Relaxed crystal structures

Ag3MgF6 (P21/c), relaxed in r2SCAN:
{"group": "P2_1/c", "cell": {"a": 5.428, "b": 5.624, "c": 10.036, "beta": 119.5}, "sites": [["Ag", "2a", 0, 0, 0], ["Ag", "4e", 0.2674, 0.0531, 0.7569], ["Mg", "2d", 0.5, 0, 0.5], ["F", "4e", 0.1897, 0.0346, 0.2897], ["F", "4e", 0.2644, 0.697, 0.0611], ["F", "4e", 0.3717, 0.2076, 0.0625]]}

Ag24Mg7CdF48 (P-1), relaxed in r2SCAN:
{"group": "P-1", "cell": {"a": 10.827, "b": 11.269, "c": 11.562, "alpha": 118.98, "beta": 115.46, "gamma": 90.13}, "sites": [["Ag", "2i", 0.089, 0.3465, 0.2415], ["Ag", "2i", 0.099, 0.4003, 0.7455], ["Ag", "2i", 0.0994, 0.8414, 0.2402], ["Ag", "2i", 0.0986, 0.8964, 0.7437], ["Ag", "2i", 0.2576, 0.2521, 0.5164], ["Ag", "2i", 0.2576, 0.763, 0.5185], ["Ag", "2i", 0.2602, 0.256, 0.0104], ["Ag", "2i", 0.2647, 0.7601, 0.0167], ["Ag", "2i", 0.3601, 0.0958, 0.2491], ["Ag", "2i", 0.3619, 0.6091, 0.2548], ["Ag", "2i", 0.3644, 0.656, 0.7633], ["Ag", "2i", 0.3673, 0.1566, 0.7552], ["Mg", "1a", 0, 0, 0], ["Mg", "1b", 0, 0, 0.5], ["Mg", "1c", 0, 0.5, 0], ["Mg", "1d", 0.5, 0, 0], ["Mg", "1e", 0.5, 0.5, 0], ["Mg", "1f", 0.5, 0, 0.5], ["Mg", "1g", 0, 0.5, 0.5], ["Cd", "1h", 0.5, 0.5, 0.5], ["F", "2i", 0.0684, 0.8277, 0.4547], ["F", "2i", 0.0741, 0.1272, 0.9562], ["F", "2i", 0.0743, 0.3308, 0.467], ["F", "2i", 0.0814, 0.6356, 0.9708], ["F", "2i", 0.1275, 0.5995, 0.7207], ["F", "2i", 0.1299, 0.618, 0.2198], ["F", "2i", 0.1322, 0.0656, 0.4521], ["F", "2i", 0.1334, 0.1253, 0.2186], ["F", "2i", 0.1374, 0.3889, 0.9621], ["F", "2i", 0.1394, 0.8905, 0.9656], ["F", "2i", 0.1395, 0.0929, 0.7165], ["F", "2i", 0.1434, 0.576, 0.4704], ["F", "2i", 0.3116, 0.4165, 0.2786], ["F", "2i", 0.3303, 0.3818, 0.7999], ["F", "2i", 0.3305, 0.8768, 0.8003], ["F", "2i", 0.3335, 0.9148, 0.2963], ["F", "2i", 0.387, 0.4396, 0.5923], ["F", "2i", 0.387, 0.943, 0.5726], ["F", "2i", 0.3903, 0.1341, 0.0707], ["F", "2i", 0.3966, 0.639, 0.0771], ["F", "2i", 0.4458, 0.3892, 0.072], ["F", "2i", 0.4467, 0.1828, 0.5685], ["F", "2i", 0.4472, 0.7043, 0.5901], ["F", "2i", 0.45, 0.8928, 0.0775]]}

Ag24Mg7ScF48 (P-1), relaxed in r2SCAN:
{"group": "P-1", "cell": {"a": 10.914, "b": 11.196, "c": 11.492, "alpha": 118.88, "beta": 115.72, "gamma": 90.25}, "sites": [["Ag", "2i", 0.0894, 0.3507, 0.2398], ["Ag", "2i", 0.0952, 0.3753, 0.7348], ["Ag", "2i", 0.0949, 0.841, 0.2419], ["Ag", "2i", 0.1059, 0.9054, 0.7464], ["Ag", "2i", 0.2545, 0.2538, 0.5107], ["Ag", "2i", 0.2631, 0.7577, 0.0125], ["Ag", "2i", 0.2635, 0.2612, 0.0185], ["Ag", "2i", 0.2698, 0.7593, 0.5234], ["Ag", "2i", 0.348, 0.6328, 0.257], ["Ag", "2i", 0.3546, 0.6477, 0.7655], ["Ag", "2i", 0.3589, 0.0794, 0.2415], ["Ag", "2i", 0.3622, 0.1543, 0.7525], ["Mg", "1a", 0, 0, 0], ["Mg", "1b", 0, 0, 0.5], ["Mg", "1c", 0, 0.5, 0], ["Mg", "1d", 0.5, 0, 0], ["Mg", "1e", 0.5, 0.5, 0], ["Mg", "1f", 0.5, 0, 0.5], ["Mg", "1g", 0, 0.5, 0.5], ["Sc", "1h", 0.5, 0.5, 0.5], ["F", "2i", 0.0668, 0.3249, 0.4547], ["F", "2i", 0.0762, 0.1277, 0.9564], ["F", "2i", 0.0819, 0.6501, 0.9902], ["F", "2i", 0.0833, 0.8418, 0.4869], ["F", "2i", 0.1148, 0.6148, 0.2253], ["F", "2i", 0.1221, 0.5837, 0.7216], ["F", "2i", 0.1323, 0.1177, 0.7226], ["F", "2i", 0.1317, 0.8846, 0.9543], ["F", "2i", 0.133, 0.0632, 0.4518], ["F", "2i", 0.1414, 0.1255, 0.2175], ["F", "2i", 0.1532, 0.4078, 0.9851], ["F", "2i", 0.1544, 0.5747, 0.4846], ["F", "2i", 0.325, 0.4388, 0.3003], ["F", "2i", 0.3291, 0.8979, 0.2968], ["F", "2i", 0.3298, 0.3835, 0.7971], ["F", "2i", 0.3324, 0.8719, 0.7984], ["F", "2i", 0.3841, 0.1285, 0.067], ["F", "2i", 0.3878, 0.4419, 0.5741], ["F", "2i", 0.4018, 0.6414, 0.0797], ["F", "2i", 0.4042, 0.9461, 0.5869], ["F", "2i", 0.4412, 0.1809, 0.5613], ["F", "2i", 0.4481, 0.3907, 0.0765], ["F", "2i", 0.4536, 0.8901, 0.0758], ["F", "2i", 0.4683, 0.6935, 0.5918]]}

Ag24Mg7CrF48 (P-1), relaxed in r2SCAN:
{"group": "P-1", "cell": {"a": 10.917, "b": 11.155, "c": 11.423, "alpha": 118.68, "beta": 115.76, "gamma": 90.32}, "sites": [["Ag", "2i", 0.0907, 0.3539, 0.2394], ["Ag", "2i", 0.095, 0.368, 0.7294], ["Ag", "2i", 0.096, 0.8398, 0.2475], ["Ag", "2i", 0.1088, 0.9046, 0.745], ["Ag", "2i", 0.256, 0.2564, 0.5068], ["Ag", "2i", 0.2623, 0.2606, 0.019], ["Ag", "2i", 0.263, 0.7577, 0.0126], ["Ag", "2i", 0.2749, 0.7535, 0.5205], ["Ag", "2i", 0.3471, 0.6343, 0.2594], ["Ag", "2i", 0.3529, 0.643, 0.7623], ["Ag", "2i", 0.3602, 0.0796, 0.2426], ["Ag", "2i", 0.3609, 0.153, 0.7486], ["Mg", "1a", 0, 0, 0], ["Mg", "1b", 0, 0, 0.5], ["Mg", "1c", 0, 0.5, 0], ["Mg", "1d", 0.5, 0, 0], ["Mg", "1e", 0.5, 0.5, 0], ["Mg", "1f", 0.5, 0, 0.5], ["Mg", "1g", 0, 0.5, 0.5], ["Cr", "1h", 0.5, 0.5, 0.5], ["F", "2i", 0.0652, 0.3241, 0.4523], ["F", "2i", 0.073, 0.1247, 0.9505], ["F", "2i", 0.0838, 0.6545, 0.9965], ["F", "2i", 0.0884, 0.8459, 0.4927], ["F", "2i", 0.1118, 0.6092, 0.2258], ["F", "2i", 0.1214, 0.5807, 0.7229], ["F", "2i", 0.1317, 0.0646, 0.4507], ["F", "2i", 0.1325, 0.1229, 0.7236], ["F", "2i", 0.1318, 0.8841, 0.953], ["F", "2i", 0.1445, 0.13, 0.2159], ["F", "2i", 0.155, 0.41, 0.9886], ["F", "2i", 0.1573, 0.5722, 0.4881], ["F", "2i", 0.3275, 0.8964, 0.2974], ["F", "2i", 0.3315, 0.385, 0.7947], ["F", "2i", 0.3332, 0.4478, 0.3156], ["F", "2i", 0.335, 0.8698, 0.7965], ["F", "2i", 0.3802, 0.1249, 0.0641], ["F", "2i", 0.3973, 0.4476, 0.573], ["F", "2i", 0.4005, 0.6404, 0.0794], ["F", "2i", 0.4106, 0.9456, 0.5913], ["F", "2i", 0.4414, 0.1811, 0.5609], ["F", "2i", 0.4469, 0.3885, 0.0753], ["F", "2i", 0.4536, 0.8876, 0.0743], ["F", "2i", 0.4784, 0.6833, 0.5926]]}

Ag24Mg7TiF48 (P-1), relaxed in r2SCAN:
{"group": "P-1", "cell": {"a": 11.001, "b": 11.208, "c": 11.368, "alpha": 118.45, "beta": 116.07, "gamma": 90.52}, "sites": [["Ag", "2i", 0.0874, 0.3542, 0.2382], ["Ag", "2i", 0.0968, 0.3603, 0.7267], ["Ag", "2i", 0.0991, 0.8345, 0.2495], ["Ag", "2i", 0.118, 0.9069, 0.7488], ["Ag", "2i", 0.2486, 0.2508, 0.5023], ["Ag", "2i", 0.2577, 0.2575, 0.0142], ["Ag", "2i", 0.2624, 0.7562, 0.0091], ["Ag", "2i", 0.2743, 0.7531, 0.5197], ["Ag", "2i", 0.3413, 0.6463, 0.2593], ["Ag", "2i", 0.3486, 0.6357, 0.7667], ["Ag", "2i", 0.3607, 0.0723, 0.236], ["Ag", "2i", 0.3642, 0.1567, 0.7453], ["Mg", "1a", 0, 0, 0], ["Mg", "1b", 0, 0, 0.5], ["Mg", "1c", 0, 0.5, 0], ["Mg", "1d", 0.5, 0, 0], ["Mg", "1e", 0.5, 0.5, 0], ["Mg", "1f", 0.5, 0, 0.5], ["Mg", "1g", 0, 0.5, 0.5], ["Ti", "1h", 0.5, 0.5, 0.5], ["F", "2i", 0.0574, 0.321, 0.4447], ["F", "2i", 0.0674, 0.1185, 0.9396], ["F", "2i", 0.0866, 0.6591, 0.0073], ["F", "2i", 0.0866, 0.8497, 0.5007], ["F", "2i", 0.1074, 0.6038, 0.2277], ["F", "2i", 0.1161, 0.5713, 0.7231], ["F", "2i", 0.1248, 0.0529, 0.4383], ["F", "2i", 0.1273, 0.8819, 0.9483], ["F", "2i", 0.1392, 0.131, 0.7229], ["F", "2i", 0.1518, 0.1359, 0.2134], ["F", "2i", 0.1579, 0.4143, 0.9955], ["F", "2i", 0.1644, 0.5717, 0.4977], ["F", "2i", 0.3288, 0.8947, 0.2952], ["F", "2i", 0.3331, 0.3918, 0.792], ["F", "2i", 0.333, 0.4586, 0.3204], ["F", "2i", 0.3403, 0.8604, 0.7937], ["F", "2i", 0.3676, 0.1138, 0.0488], ["F", "2i", 0.3976, 0.444, 0.569], ["F", "2i", 0.4036, 0.6406, 0.0803], ["F", "2i", 0.4078, 0.9463, 0.5888], ["F", "2i", 0.4409, 0.1799, 0.5564], ["F", "2i", 0.4426, 0.3836, 0.0699], ["F", "2i", 0.4573, 0.8898, 0.0775], ["F", "2i", 0.489, 0.6838, 0.6056]]}

Ag3MgF6 (P21/c), relaxed in HSE06:
{"group": "P2_1/c", "cell": {"a": 5.52, "b": 5.645, "c": 10.373, "beta": 121.16}, "sites": [["Ag", "2a", 0, 0, 0], ["Ag", "4e", 0.2601, 0.0413, 0.7512], ["Mg", "2d", 0.5, 0, 0.5], ["F", "4e", 0.195, 0.0387, 0.2896], ["F", "4e", 0.258, 0.7037, 0.0486], ["F", "4e", 0.358, 0.2128, 0.0592]]}

CaAg24Mg7F48 (P-1), relaxed in r2SCAN:
{"group": "P-1", "cell": {"a": 10.825, "b": 11.267, "c": 11.582, "alpha": 119.05, "beta": 115.41, "gamma": 90.13}, "sites": [["Ag", "2i", 0.134, 0.3431, 0.7441], ["Ag", "2i", 0.1373, 0.8445, 0.7353], ["Ag", "2i", 0.1406, 0.4069, 0.252], ["Ag", "2i", 0.1416, 0.8876, 0.2465], ["Ag", "2i", 0.2351, 0.7398, 0.4833], ["Ag", "2i", 0.2389, 0.2431, 0.488], ["Ag", "2i", 0.2408, 0.7358, 0.9794], ["Ag", "2i", 0.2425, 0.2473, 0.9828], ["Ag", "2i", 0.4023, 0.1018, 0.755], ["Ag", "2i", 0.4018, 0.6023, 0.7556], ["Ag", "2i", 0.4024, 0.6582, 0.2601], ["Ag", "2i", 0.4109, 0.1523, 0.2589], ["Ca", "1a", 0, 0, 0], ["Mg", "1b", 0, 0, 0.5], ["Mg", "1c", 0, 0.5, 0], ["Mg", "1d", 0.5, 0, 0], ["Mg", "1e", 0.5, 0.5, 0], ["Mg", "1f", 0.5, 0, 0.5], ["Mg", "1g", 0, 0.5, 0.5], ["Mg", "1h", 0.5, 0.5, 0.5], ["F", "2i", 0.0492, 0.607, 0.4222], ["F", "2i", 0.0512, 0.7936, 0.9085], ["F", "2i", 0.0533, 0.1107, 0.4278], ["F", "2i", 0.0534, 0.3168, 0.9322], ["F", "2i", 0.1022, 0.86, 0.4219], ["F", "2i", 0.1097, 0.3659, 0.4289], ["F", "2i", 0.112, 0.5556, 0.9258], ["F", "2i", 0.115, 0.06, 0.9084], ["F", "2i", 0.167, 0.5873, 0.2034], ["F", "2i", 0.1705, 0.118, 0.6995], ["F", "2i", 0.1701, 0.6236, 0.699], ["F", "2i", 0.1903, 0.0789, 0.2231], ["F", "2i", 0.3539, 0.9227, 0.0258], ["F", "2i", 0.3598, 0.1082, 0.5345], ["F", "2i", 0.361, 0.6101, 0.5352], ["F", "2i", 0.3628, 0.4043, 0.7828], ["F", "2i", 0.3664, 0.375, 0.2814], ["F", "2i", 0.3663, 0.4341, 0.0461], ["F", "2i", 0.374, 0.8813, 0.2794], ["F", "2i", 0.3746, 0.9023, 0.7793], ["F", "2i", 0.4178, 0.8623, 0.5261], ["F", "2i", 0.4252, 0.3726, 0.543], ["F", "2i", 0.4265, 0.1699, 0.0341], ["F", "2i", 0.4295, 0.6708, 0.0408]]}

Ag24Mg7InF48 (P-1), relaxed in r2SCAN:
{"group": "P-1", "cell": {"a": 10.923, "b": 11.214, "c": 11.503, "alpha": 118.85, "beta": 115.71, "gamma": 90.27}, "sites": [["Ag", "2i", 0.0877, 0.3495, 0.2399], ["Ag", "2i", 0.0946, 0.8401, 0.2404], ["Ag", "2i", 0.0961, 0.3769, 0.7364], ["Ag", "2i", 0.107, 0.9061, 0.7468], ["Ag", "2i", 0.2529, 0.2518, 0.5098], ["Ag", "2i", 0.2629, 0.2606, 0.0174], ["Ag", "2i", 0.2628, 0.7569, 0.0113], ["Ag", "2i", 0.2682, 0.76, 0.5229], ["Ag", "2i", 0.3476, 0.6353, 0.257], ["Ag", "2i", 0.3561, 0.6496, 0.7677], ["Ag", "2i", 0.3582, 0.076, 0.239], ["Ag", "2i", 0.3637, 0.1556, 0.753], ["Mg", "1a", 0, 0, 0], ["Mg", "1b", 0, 0, 0.5], ["Mg", "1c", 0, 0.5, 0], ["Mg", "1d", 0.5, 0, 0], ["Mg", "1e", 0.5, 0.5, 0], ["Mg", "1f", 0.5, 0, 0.5], ["Mg", "1g", 0, 0.5, 0.5], ["In", "1h", 0.5, 0.5, 0.5], ["F", "2i", 0.0667, 0.3246, 0.4535], ["F", "2i", 0.0759, 0.1273, 0.9557], ["F", "2i", 0.0812, 0.6491, 0.989], ["F", "2i", 0.081, 0.8403, 0.4841], ["F", "2i", 0.1146, 0.6159, 0.2251], ["F", "2i", 0.1231, 0.5835, 0.7209], ["F", "2i", 0.1301, 0.8837, 0.9528], ["F", "2i", 0.1314, 0.0613, 0.4491], ["F", "2i", 0.1343, 0.1161, 0.7218], ["F", "2i", 0.1428, 0.1251, 0.2171], ["F", "2i", 0.1531, 0.4077, 0.9849], ["F", "2i", 0.153, 0.5747, 0.4825], ["F", "2i", 0.32, 0.4394, 0.2958], ["F", "2i", 0.3298, 0.3843, 0.7971], ["F", "2i", 0.33, 0.8962, 0.2965], ["F", "2i", 0.333, 0.8714, 0.7982], ["F", "2i", 0.3823, 0.127, 0.0647], ["F", "2i", 0.386, 0.442, 0.579], ["F", "2i", 0.4027, 0.6415, 0.0802], ["F", "2i", 0.4034, 0.9461, 0.5865], ["F", "2i", 0.4398, 0.1798, 0.5591], ["F", "2i", 0.4471, 0.3892, 0.0744], ["F", "2i", 0.454, 0.8906, 0.0761], ["F", "2i", 0.4682, 0.6989, 0.597]]}

Ag24Mg7SnF48 (P-1), relaxed in r2SCAN:
{"group": "P-1", "cell": {"a": 11.018, "b": 11.244, "c": 11.388, "alpha": 118.46, "beta": 116.08, "gamma": 90.47}, "sites": [["Ag", "2i", 0.0841, 0.3513, 0.2378], ["Ag", "2i", 0.0973, 0.8334, 0.2451], ["Ag", "2i", 0.0978, 0.3611, 0.7286], ["Ag", "2i", 0.1191, 0.9074, 0.7496], ["Ag", "2i", 0.2458, 0.2465, 0.5021], ["Ag", "2i", 0.258, 0.2575, 0.0134], ["Ag", "2i", 0.2618, 0.7545, 0.0068], ["Ag", "2i", 0.2715, 0.7544, 0.519], ["Ag", "2i", 0.3406, 0.6494, 0.2586], ["Ag", "2i", 0.349, 0.6382, 0.7691], ["Ag", "2i", 0.3583, 0.0668, 0.2314], ["Ag", "2i", 0.3657, 0.1571, 0.7465], ["Mg", "1a", 0, 0, 0], ["Mg", "1b", 0, 0, 0.5], ["Mg", "1c", 0, 0.5, 0], ["Mg", "1d", 0.5, 0, 0], ["Mg", "1e", 0.5, 0.5, 0], ["Mg", "1f", 0.5, 0, 0.5], ["Mg", "1g", 0, 0.5, 0.5], ["Sn", "1h", 0.5, 0.5, 0.5], ["F", "2i", 0.0581, 0.3211, 0.4436], ["F", "2i", 0.069, 0.1194, 0.9416], ["F", "2i", 0.0832, 0.8482, 0.4997], ["F", "2i", 0.0851, 0.6584, 0.0064], ["F", "2i", 0.1067, 0.6063, 0.2276], ["F", "2i", 0.1166, 0.5703, 0.7221], ["F", "2i", 0.1239, 0.0484, 0.4352], ["F", "2i", 0.125, 0.8809, 0.9467], ["F", "2i", 0.1407, 0.13, 0.722], ["F", "2i", 0.1526, 0.1331, 0.2138], ["F", "2i", 0.1581, 0.4145, 0.9955], ["F", "2i", 0.1632, 0.5725, 0.4966], ["F", "2i", 0.3246, 0.4577, 0.3121], ["F", "2i", 0.3291, 0.8938, 0.2952], ["F", "2i", 0.3326, 0.392, 0.7925], ["F", "2i", 0.3406, 0.8602, 0.7939], ["F", "2i", 0.3661, 0.1124, 0.0464], ["F", "2i", 0.3948, 0.4412, 0.5747], ["F", "2i", 0.405, 0.6408, 0.081], ["F", "2i", 0.4082, 0.9453, 0.5885], ["F", "2i", 0.439, 0.1781, 0.5564], ["F", "2i", 0.4426, 0.3827, 0.0688], ["F", "2i", 0.4583, 0.8912, 0.0785], ["F", "2i", 0.4891, 0.6926, 0.6143]]}

Ag24Mg7VF48 (P-1), relaxed in r2SCAN:
{"group": "P-1", "cell": {"a": 11.023, "b": 11.172, "c": 11.351, "alpha": 118.2, "beta": 116.23, "gamma": 90.51}, "sites": [["Ag", "2i", 0.0863, 0.3553, 0.237], ["Ag", "2i", 0.0972, 0.3578, 0.7251], ["Ag", "2i", 0.1024, 0.8334, 0.254], ["Ag", "2i", 0.1182, 0.9064, 0.7476], ["Ag", "2i", 0.2488, 0.252, 0.4996], ["Ag", "2i", 0.255, 0.2547, 0.0109], ["Ag", "2i", 0.2636, 0.7569, 0.0092], ["Ag", "2i", 0.2757, 0.7514, 0.5219], ["Ag", "2i", 0.3378, 0.6476, 0.2579], ["Ag", "2i", 0.3475, 0.6318, 0.7688], ["Ag", "2i", 0.3621, 0.0736, 0.2373], ["Ag", "2i", 0.3644, 0.1581, 0.7405], ["Mg", "1a", 0, 0, 0], ["Mg", "1b", 0, 0, 0.5], ["Mg", "1c", 0, 0.5, 0], ["Mg", "1d", 0.5, 0, 0], ["Mg", "1e", 0.5, 0.5, 0], ["Mg", "1f", 0.5, 0, 0.5], ["Mg", "1g", 0, 0.5, 0.5], ["V", "1h", 0.5, 0.5, 0.5], ["F", "2i", 0.0552, 0.321, 0.4455], ["F", "2i", 0.064, 0.1163, 0.9349], ["F", "2i", 0.0898, 0.661, 0.0123], ["F", "2i", 0.0898, 0.8501, 0.4998], ["F", "2i", 0.1065, 0.598, 0.2275], ["F", "2i", 0.1136, 0.5704, 0.7238], ["F", "2i", 0.119, 0.053, 0.434], ["F", "2i", 0.1267, 0.8821, 0.9478], ["F", "2i", 0.1427, 0.1324, 0.7218], ["F", "2i", 0.1542, 0.1399, 0.2118], ["F", "2i", 0.1571, 0.4136, 0.9951], ["F", "2i", 0.1676, 0.5691, 0.5006], ["F", "2i", 0.33, 0.8961, 0.2944], ["F", "2i", 0.334, 0.3989, 0.7908], ["F", "2i", 0.3347, 0.4615, 0.328], ["F", "2i", 0.3399, 0.8571, 0.7959], ["F", "2i", 0.3672, 0.1132, 0.049], ["F", "2i", 0.4058, 0.6414, 0.0825], ["F", "2i", 0.406, 0.9446, 0.5863], ["F", "2i", 0.4067, 0.4494, 0.5744], ["F", "2i", 0.439, 0.38, 0.065], ["F", "2i", 0.4427, 0.1807, 0.5551], ["F", "2i", 0.4606, 0.8927, 0.0824], ["F", "2i", 0.4894, 0.68, 0.6021]]}
